Relaxed structures: Ia-3 Dy2O3(110) on Pca21 ZrO2(110)

1 cell of Dy2O3(110) on 2 of ZrO2(110), with [1-1-1] along [1-11]; the film is strained by −2.2% and −3.8% in the plane and +2.9% along its normal. The learned potential PET-MAD placed the film on the substrate, for up to three pairs of terminations. DFT then relaxed up to 6 Å on each side of the interface, with the rest of the substrate held and the rest of the film rigid, and the same atoms of each slab alone.

The strained slab of Ia-3 Dy2O3(110) alone (40 Dy and 60 O atoms), relaxed in r2SCAN+rVV10:
100
Lattice="5.0854 7.3101 0 -5.0854 7.3101 0 0 0 30.72" pbc="T T F"
O 3.773 6.59 6.513
O -1.554 2.736 6.58
Dy -0.125 4.384 6.668
O -0.817 10.309 6.718
O 0.779 6.358 6.755
Dy -0.062 0.998 6.87
Dy -0.146 8.321 6.939
O -3.624 6.696 7.068
Dy -0.033 12.27 7.087
O 1.208 2.874 7.162
Dy 2.441 6.686 8.259
O 1.227 8.603 8.543
O -0.984 4.756 8.578
O -1.474 8.136 8.569
Dy -2.279 10.2 8.635
Dy 2.813 10.146 8.671
O 4.073 8.224 8.823
O 1.267 11.69 8.843
O -1.448 12.229 8.811
Dy -2.623 6.284 8.964
O 1.275 2.9 10.289
O 1.473 6.351 10.366
Dy -0.006 8.116 10.383
Dy -0.041 4.674 10.63
O -4.125 6.664 10.553
Dy -0.062 12.002 10.626
O -1.055 10.022 10.681
O -1.572 2.996 10.835
Dy -0.09 1.242 10.87
O -1.347 6.468 10.944
Dy -2.589 10.38 12.273
O 0.884 8.436 12.398
O 1.373 11.778 12.383
O -1.367 12.301 12.435
Dy -2.893 6.511 12.537
Dy 2.131 6.511 12.537
O 3.719 8.027 12.64
O 0.884 4.579 12.678
O -3.716 8.549 12.692
Dy 2.494 9.949 12.803
O -1.36 6.556 14.141
O -1.562 10.016 14.234
Dy -0.088 11.784 14.2
O -1.059 3 14.388
Dy -0.05 1.027 14.461
O -4.127 6.362 14.533
Dy -0.051 8.337 14.462
Dy -0.013 4.89 14.721
O 1.461 6.656 14.689
O 1.261 10.116 14.78
Dy -2.595 6.722 16.119
O 3.616 8.125 16.231
O -0.982 12.094 16.244
O -3.82 8.646 16.281
Dy -2.234 10.162 16.386
Dy 2.793 10.163 16.385
O 1.267 4.372 16.487
O -1.471 4.895 16.54
O -0.986 8.236 16.525
Dy 2.489 6.295 16.649
Dy -0.016 0.818 18.046
O 1.259 10.214 17.987
O -3.622 6.361 18.08
O 0.961 6.656 18.233
Dy -0.05 4.683 18.308
Dy -0.051 11.992 18.308
O -1.058 2.709 18.383
O -1.562 10.314 18.535
O 3.727 6.459 18.628
Dy -0.085 8.547 18.568
Dy 2.476 10.381 19.976
O 1.386 4.475 20.065
O -1.373 4.997 20.114
O -4.193 8.447 20.084
Dy -2.958 6.508 20.22
Dy 2.201 6.527 20.237
O -1.372 8.033 20.34
O 1.355 8.553 20.391
O 0.851 11.894 20.407
Dy -2.578 9.947 20.471
O -1.54 2.721 21.906
Dy -0.073 4.502 21.877
O 3.744 6.583 21.871
O -1.078 10.305 22.133
Dy -0.024 1.034 22.181
O 0.987 6.367 22.21
Dy -0.047 8.313 22.251
O -3.566 6.647 22.389
O 1.266 2.826 22.469
Dy -0.005 12.189 22.539
Dy 2.575 6.809 23.762
O 1.384 8.665 23.81
O -0.957 4.796 23.89
Dy -2.301 10.187 23.939
O -1.569 8.179 24.02
Dy 2.889 10.16 23.998
Dy -2.468 6.214 24.206
O 4.167 8.316 24.186
O 1.359 11.765 24.181
O -1.676 12.18 24.217

The interface (40 Dy, 140 O and 40 Zr atoms), relaxed in r2SCAN+rVV10:
220
Lattice="5.0854 7.3101 0 -5.0854 7.3101 0 0 0 50.4" pbc="T T F"
O -2.263 5.507 6.843
O 2.822 5.507 6.843
Zr 2.353 3.627 7.611
Zr 2.353 10.938 7.611
O -1.233 8.893 7.713
O 3.853 8.893 7.713
O -3.714 8.977 7.732
O 1.371 8.977 7.732
Zr -2.463 7.285 7.775
Zr 2.622 7.285 7.775
O 0.573 4.38 7.874
O 0.573 11.69 7.874
O -3.842 6.842 9.231
O 1.244 6.842 9.231
Zr 0.016 1.344 9.349
O -1.921 4.057 9.314
Zr 0.017 8.654 9.349
O -1.921 11.367 9.314
O -1.265 6.774 9.407
O 3.82 6.774 9.407
Zr 0.008 5.056 9.669
Zr 0.008 12.366 9.669
O 0.665 3.089 10.193
O 0.665 10.399 10.193
O -1.873 8.928 10.558
O 3.212 8.928 10.558
Zr -2.566 6.98 11.146
Zr 2.52 6.98 11.146
Zr -2.551 10.694 11.275
Zr 2.534 10.694 11.275
O 1.275 5.254 11.383
O 1.275 12.564 11.383
O -1.274 5.104 11.498
O -4.384 8.011 11.453
O 0.701 8.011 11.453
O -1.274 12.414 11.498
O 1.272 3.077 12.915
O -1.833 7.494 12.948
O 3.252 7.495 12.948
O 1.271 10.387 12.915
O -1.271 2.944 13.043
O -1.271 10.254 13.043
Zr 0.008 4.796 13.169
Zr 0.008 12.106 13.169
Zr 0.008 1.261 13.294
Zr 0.008 8.571 13.294
O -4.376 6.601 13.806
O 0.709 6.601 13.806
O -1.833 5.098 14.258
O 3.252 5.098 14.258
Zr -2.534 10.439 14.77
Zr 2.551 10.439 14.77
Zr -2.534 6.904 14.895
Zr 2.551 6.904 14.895
O -3.814 8.756 15.022
O 1.272 8.756 15.022
O 0.709 4.205 15.117
O -1.271 8.623 15.15
O 3.814 8.623 15.15
O 0.709 11.515 15.117
O -1.833 3.693 16.6
O -3.814 6.585 16.567
O 1.271 6.585 16.567
O -1.833 11.003 16.6
O -1.271 6.452 16.695
O 3.814 6.452 16.695
Zr 0.008 0.994 16.821
Zr 0.008 8.304 16.821
Zr 0.008 4.769 16.946
Zr 0.008 12.079 16.946
O 0.709 2.799 17.458
O 0.709 10.109 17.458
O -1.834 8.607 17.91
O 3.252 8.607 17.91
Zr -2.534 6.637 18.422
Zr 2.551 6.637 18.422
Zr -2.534 10.412 18.547
Zr 2.551 10.412 18.547
O 1.272 4.954 18.674
O 1.271 12.264 18.674
O -1.271 4.821 18.802
O -4.376 7.713 18.769
O 0.709 7.713 18.769
O -1.271 12.131 18.802
O 1.257 2.781 20.196
O -1.816 7.127 20.245
O 1.261 10.11 20.212
O 3.239 7.193 20.284
O -1.277 9.962 20.335
O -1.281 2.676 20.368
Zr 0.045 4.509 20.455
Zr -0.004 11.823 20.49
Zr -0.022 0.95 20.601
Zr -0.01 8.246 20.573
O -4.352 6.31 21.069
O 0.732 6.318 21.119
O 3.31 4.825 21.608
O -1.619 4.79 21.81
Zr 2.491 10.108 22.053
Zr -2.511 10.162 22.059
Zr -2.589 6.618 22.226
Zr 2.526 6.594 22.315
O -3.828 8.483 22.303
O 1.242 8.459 22.28
O 0.908 4.069 22.362
O -1.298 8.305 22.38
O 0.774 11.29 22.431
O 3.78 8.319 22.516
O -1.584 10.401 23.842
O -1.941 3.285 23.9
Zr -0.361 4.471 23.901
O -3.838 6.349 23.899
O -1.3 6.347 23.924
O 3.843 6.15 23.998
Zr -0.064 8.161 24.04
Zr 0.032 0.733 24.185
O 1.25 6.542 24.166
Zr 0.019 11.757 24.336
O 0.676 2.707 24.544
O 0.815 9.779 24.774
O 3.645 8.316 25.726
Dy -2.625 9.867 25.79
O -0.901 4.561 25.921
Dy -2.36 6.353 25.873
O -1.06 8.225 25.941
Dy 2.689 6.356 25.966
O -3.869 7.932 26.007
Dy 2.51 10.22 26.111
O -1.433 11.706 26.122
O 1.211 12.084 26.053
O 1.175 6.352 27.573
Dy -0.074 1.13 27.68
O 1.421 2.935 27.726
O 0.907 9.883 27.81
O 3.95 6.541 27.947
Dy -0.064 11.87 27.907
Dy -0.153 4.591 27.975
O -1.683 6.269 28.094
Dy -0.165 8.019 28.112
O -1.444 2.775 28.168
Dy 2.439 6.186 29.549
O -4.266 8.127 29.693
O -1.411 11.575 29.707
O 1.326 12.08 29.679
Dy 2.119 10.031 29.801
Dy -2.996 10.063 29.844
O 1.281 8.001 29.949
O -1.423 8.533 29.903
O 0.844 4.693 29.995
Dy -2.653 6.619 30.083
O -1.424 2.691 31.422
O 3.46 6.541 31.515
Dy -0.152 12.083 31.48
Dy -0.114 0.91 31.743
O -1.122 6.247 31.668
Dy -0.113 8.221 31.741
O 0.895 10.195 31.813
O 1.397 2.591 31.97
Dy -0.077 4.358 32.002
O -3.888 6.441 32.061
Dy 2.427 9.835 33.399
O -1.533 8.433 33.511
O -1.046 11.773 33.525
O 1.202 7.912 33.561
Dy -2.356 6.394 33.665
Dy 2.787 6.396 33.666
O -1.535 4.352 33.82
O 1.203 4.875 33.768
O 4.036 8.322 33.806
Dy -2.66 10.263 33.929
O -3.89 6.343 35.268
Dy -0.079 8.429 35.326
O 1.4 10.196 35.361
O 0.898 2.591 35.514
Dy -0.113 4.564 35.588
Dy -0.115 11.875 35.588
O -1.122 6.539 35.663
Dy -0.148 0.701 35.849
O 3.46 6.244 35.816
O -1.422 10.098 35.908
Dy -2.653 6.177 37.247
O -1.43 4.257 37.408
O 1.309 4.779 37.356
O 0.82 8.122 37.372
Dy -2.957 10.046 37.511
Dy 2.068 10.046 37.51
O 3.655 8.53 37.614
O -3.779 8.008 37.665
O 0.82 11.978 37.651
Dy 2.43 6.608 37.776
O -1.413 10.007 39.103
Dy -0.158 4.777 39.188
O -1.633 6.534 39.215
Dy -0.129 0.92 39.431
O 3.969 6.254 39.373
Dy -0.107 8.215 39.426
O 0.889 2.889 39.493
O 1.41 9.897 39.693
Dy -0.071 11.661 39.67
O 1.211 6.442 39.768
Dy -2.693 9.835 41.098
O -1.068 4.462 41.239
O -3.883 7.919 41.214
O 3.563 8.457 41.244
Dy -2.332 6.38 41.391
Dy 2.733 6.428 41.434
O -1.043 8.307 41.477
O -1.541 11.675 41.49
O 1.171 12.144 41.514
Dy 2.377 10.225 41.793
O 1.158 6.398 42.931
Dy -0.096 1.188 42.985
O 1.39 2.918 42.995
Dy -0.204 11.867 43.13
Dy -0.129 4.535 43.208
O 4.202 6.535 43.349
O 0.705 9.907 43.326
Dy -0.181 7.923 43.401
O -1.381 2.814 43.544
O -1.618 6.294 43.494

The strained slab of Ia-3 Dy2O3(110) alone (40 Dy and 60 O atoms), relaxed in r2SCAN+rVV10:
100
Lattice="5.0854 7.3101 0 -5.0854 7.3101 0 0 0 30.72" pbc="T T F"
O -0.976 4.539 6.544
O 3.363 8.412 6.527
Dy -2.55 9.757 6.533
O -3.792 7.978 6.57
Dy -2.248 6.385 6.745
O -1.633 11.716 6.731
Dy 2.725 6.417 6.803
O -1.037 8.357 6.854
O 1.328 12.21 6.929
Dy 2.517 10.348 6.986
Dy -0.074 1.107 8.195
O 1.452 2.871 8.345
O 1.204 6.369 8.261
O 0.935 9.902 8.519
Dy -0.115 11.841 8.475
Dy -0.079 4.57 8.552
O 3.932 6.531 8.593
O -1.596 6.25 8.822
O -1.405 2.819 8.857
Dy -0.129 8.04 8.859
Dy 2.446 6.17 10.258
O -4.296 8.113 10.32
O 1.287 12.094 10.327
O -1.436 11.566 10.392
Dy -3.018 10.042 10.505
Dy 2.131 10.069 10.493
O 0.837 4.681 10.639
O -1.435 8.533 10.605
O 1.324 8.016 10.661
Dy -2.674 6.61 10.753
O -1.421 2.692 12.094
O 3.463 6.542 12.187
Dy -0.149 12.084 12.152
O -1.12 6.248 12.34
Dy -0.112 0.91 12.415
Dy -0.111 8.221 12.413
O 0.897 10.196 12.485
O 1.4 2.592 12.642
Dy -0.074 4.358 12.674
O -3.885 6.442 12.733
Dy 2.429 9.835 14.071
O 1.205 7.912 14.233
O -1.531 8.433 14.183
O -1.043 11.774 14.197
Dy -2.354 6.395 14.337
Dy 2.79 6.396 14.338
O 1.206 4.875 14.44
O -1.532 4.353 14.492
O 4.038 8.322 14.478
Dy -2.657 10.263 14.601
O -3.888 6.344 15.94
Dy -0.077 8.43 15.998
O 1.402 10.197 16.033
O 0.9 2.592 16.186
Dy -0.111 4.564 16.26
O -1.119 6.539 16.335
Dy -0.112 11.876 16.26
Dy -0.146 0.701 16.521
O 3.462 6.244 16.488
O -1.419 10.098 16.58
Dy -2.65 6.178 17.919
O 1.312 4.779 18.029
O 0.823 8.122 18.044
O -1.428 4.257 18.08
Dy -2.954 10.046 18.183
Dy 2.071 10.047 18.182
O -3.777 8.009 18.337
O 3.657 8.531 18.285
O 0.823 11.978 18.323
Dy 2.433 6.608 18.448
O -1.411 10.008 19.776
Dy -0.155 4.777 19.86
O -1.631 6.534 19.887
O 3.971 6.254 20.045
Dy -0.127 0.921 20.103
Dy -0.105 8.216 20.098
O 0.892 2.889 20.165
Dy -0.068 11.661 20.342
O 1.214 6.442 20.44
O 1.412 9.897 20.365
Dy -2.691 9.835 21.77
O -1.065 4.462 21.911
O -3.88 7.919 21.886
O 3.566 8.457 21.916
Dy -2.329 6.38 22.063
Dy 2.736 6.428 22.106
O -1.04 8.307 22.149
O -1.538 11.675 22.162
O 1.174 12.145 22.186
Dy 2.379 10.225 22.465
O 1.16 6.398 23.603
Dy -0.093 1.188 23.657
O 1.392 2.919 23.667
Dy -0.201 11.868 23.802
Dy -0.126 4.536 23.88
O 4.205 6.536 24.021
O 0.708 9.907 23.998
Dy -0.179 7.923 24.073
O -1.378 2.814 24.216
O -1.616 6.294 24.166

The interface (40 Dy, 140 O and 40 Zr atoms), relaxed in r2SCAN+rVV10:
220
Lattice="5.0854 7.3101 0 -5.0854 7.3101 0 0 0 50.4" pbc="T T F"
O -2.263 5.507 6.908
O 2.822 5.507 6.908
Zr 2.353 3.627 7.675
Zr 2.353 10.938 7.675
Zr -2.463 7.285 7.839
Zr 2.622 7.285 7.839
O -1.233 8.893 7.778
O 3.853 8.893 7.778
O -3.714 8.977 7.796
O 1.371 8.977 7.796
O 0.573 4.38 7.939
O 0.573 11.69 7.939
O -3.842 6.842 9.295
O 1.244 6.842 9.295
Zr 0.016 1.344 9.413
O -1.921 4.057 9.378
Zr 0.017 8.654 9.413
O -1.921 11.367 9.378
O -1.265 6.774 9.471
O 3.82 6.774 9.471
Zr 0.008 5.056 9.734
Zr 0.008 12.366 9.734
O 0.665 3.089 10.257
O 0.665 10.399 10.257
O -1.873 8.928 10.622
O 3.212 8.928 10.622
Zr -2.566 6.98 11.21
Zr 2.52 6.98 11.21
Zr -2.551 10.694 11.339
Zr 2.534 10.694 11.339
O 1.275 5.254 11.447
O 1.275 12.564 11.447
O -4.384 8.011 11.517
O 0.701 8.011 11.517
O -1.274 5.104 11.563
O -1.274 12.414 11.563
O 1.272 3.077 12.979
O -1.833 7.494 13.012
O 3.252 7.495 13.012
O 1.271 10.387 12.979
O -1.271 2.944 13.107
O -1.271 10.254 13.107
Zr 0.008 4.796 13.233
Zr 0.008 12.106 13.233
Zr 0.008 1.261 13.358
Zr 0.008 8.571 13.358
O -4.376 6.601 13.87
O 0.709 6.601 13.87
O -1.833 5.098 14.322
O 3.252 5.098 14.322
Zr -2.534 10.439 14.835
Zr 2.551 10.439 14.835
Zr -2.534 6.904 14.96
Zr 2.551 6.904 14.96
O -3.814 8.756 15.086
O 1.272 8.756 15.086
O 0.709 4.205 15.181
O -1.271 8.623 15.214
O 3.814 8.623 15.214
O 0.709 11.515 15.181
O -3.814 6.585 16.631
O 1.271 6.585 16.631
O -1.833 3.693 16.664
O -1.833 11.003 16.664
O -1.271 6.452 16.759
O 3.814 6.452 16.759
Zr 0.008 0.994 16.885
Zr 0.008 8.304 16.885
Zr 0.008 4.769 17.01
Zr 0.008 12.079 17.01
O 0.709 2.799 17.522
O 0.709 10.109 17.522
O -1.834 8.607 17.975
O 3.252 8.607 17.975
Zr -2.534 6.637 18.487
Zr 2.551 6.637 18.487
Zr -2.534 10.412 18.612
Zr 2.551 10.412 18.612
O 1.272 4.954 18.738
O 1.271 12.264 18.738
O -4.376 7.713 18.833
O 0.709 7.713 18.833
O -1.271 4.821 18.866
O -1.271 12.131 18.866
O 1.262 10.095 20.249
O 1.268 2.824 20.302
O -1.825 7.188 20.299
O 3.223 7.152 20.355
O -1.292 9.983 20.418
O -1.257 2.614 20.452
Zr -0.005 4.518 20.542
Zr 0.019 11.799 20.516
Zr -0.002 8.294 20.62
Zr -0.019 0.912 20.669
O 0.713 13.586 21.145
O 0.697 6.335 21.171
O -1.826 4.789 21.585
O -1.723 12.114 21.736
Zr -2.575 10.171 22.144
Zr -2.563 6.593 22.244
Zr 2.576 10.116 22.166
Zr 2.466 6.529 22.345
O -3.837 8.461 22.314
O 1.252 8.469 22.31
O 0.887 4.159 22.489
O -1.331 8.368 22.463
O 0.809 11.248 22.464
O 3.763 8.191 22.628
O -1.773 3.351 23.911
O -1.281 6.222 23.892
O -3.864 6.362 23.968
Zr -0.078 8.109 24.036
O -1.646 10.516 24.05
O 3.802 6.011 24.246
O 1.232 6.534 24.181
Zr 0.07 11.725 24.239
Zr -0.075 0.665 24.293
Zr -0.032 4.482 24.335
O 0.654 2.515 24.499
O 0.831 9.724 24.794
Dy -2.537 6.33 25.844
O -1.137 8.118 25.828
O 3.577 8.277 25.84
Dy -2.696 9.819 25.871
O -1.245 4.597 26.017
O 1.35 4.476 26.075
Dy 2.527 6.34 26.064
O 0.934 12.004 26.134
Dy 2.515 10.184 26.153
O -3.928 7.997 26.27
Dy -0.075 4.803 27.821
O 3.935 6.143 27.791
O -1.66 10.187 27.823
Dy -0.288 0.857 27.942
O 1.206 6.711 27.87
Dy -0.386 8.241 27.943
O 1.227 9.744 28.032
O -1.108 2.864 28.11
O -1.657 6.344 28.084
Dy 0.027 11.643 28.204
O -3.85 8.269 29.545
Dy 2.512 6.169 29.626
O 1.046 4.404 29.699
O 1.548 12.008 29.797
Dy -2.531 10.043 29.908
Dy 2.539 10.012 29.857
O 3.567 8.04 29.955
Dy -2.51 6.603 30.136
O -1.017 8.373 30.102
O -1.211 11.823 30.182
Dy -0.001 1.116 31.54
O 1.123 9.825 31.649
O -1.223 3.037 31.701
O 1.612 6.482 31.664
Dy 0.364 4.557 31.803
Dy 0.303 11.867 31.803
O 1.611 2.626 31.944
O -1.223 6.073 31.906
O -3.96 6.595 31.958
Dy 0.001 7.995 32.069
O -1.23 11.912 33.408
O 4.057 8.062 33.501
Dy 2.583 9.83 33.466
Dy -2.541 6.383 33.727
Dy 2.546 6.383 33.729
O -1.531 8.356 33.654
O 1.537 11.718 33.799
O 1.034 4.702 33.956
O 1.234 8.162 34.047
Dy -2.577 10.246 33.988
Dy 0.005 12.079 35.385
O -1.608 2.83 35.511
O -1.121 6.171 35.497
O -3.856 6.692 35.547
Dy -0.356 0.898 35.652
Dy -0.297 8.209 35.651
O 1.229 2.418 35.754
O 3.481 6.282 35.792
O -1.119 10.251 35.806
Dy 0.006 4.341 35.915
Dy -2.574 6.174 37.312
O 1.237 8.26 37.253
O 1.032 11.717 37.346
O 1.534 4.702 37.5
O -1.532 8.065 37.649
Dy -2.54 10.039 37.574
Dy 2.546 10.038 37.574
Dy 2.58 6.593 37.835
O 4.057 8.36 37.801
O -1.232 4.505 37.894
Dy 0.019 8.427 39.242
O 1.109 2.521 39.331
O -3.483 6.493 39.351
O -1.217 10.353 39.38
Dy 0.295 4.573 39.503
Dy 0.368 11.864 39.486
O 3.867 6.079 39.606
Dy -0.012 0.683 39.737
O 1.14 6.599 39.657
O 1.644 9.94 39.673
O -1.249 4.629 41.137
Dy -2.518 9.858 41.143
O -1.05 8.077 41.172
Dy -2.566 6.39 41.447
O 3.573 8.351 41.399
O 1.508 4.413 41.477
Dy 2.543 6.359 41.517
O -3.856 8.183 41.735
O 0.976 12.003 41.655
Dy 2.5 10.235 41.805
Dy -0.079 4.856 43.028
O 1.111 6.711 43.077
Dy -0.289 0.923 43.205
O -1.634 10.152 43.156
O 4.064 6.225 43.286
Dy -0.394 8.206 43.264
O 1.136 9.811 43.447
O -0.914 2.916 43.483
O -1.672 6.362 43.452
Dy -0.122 11.57 43.472
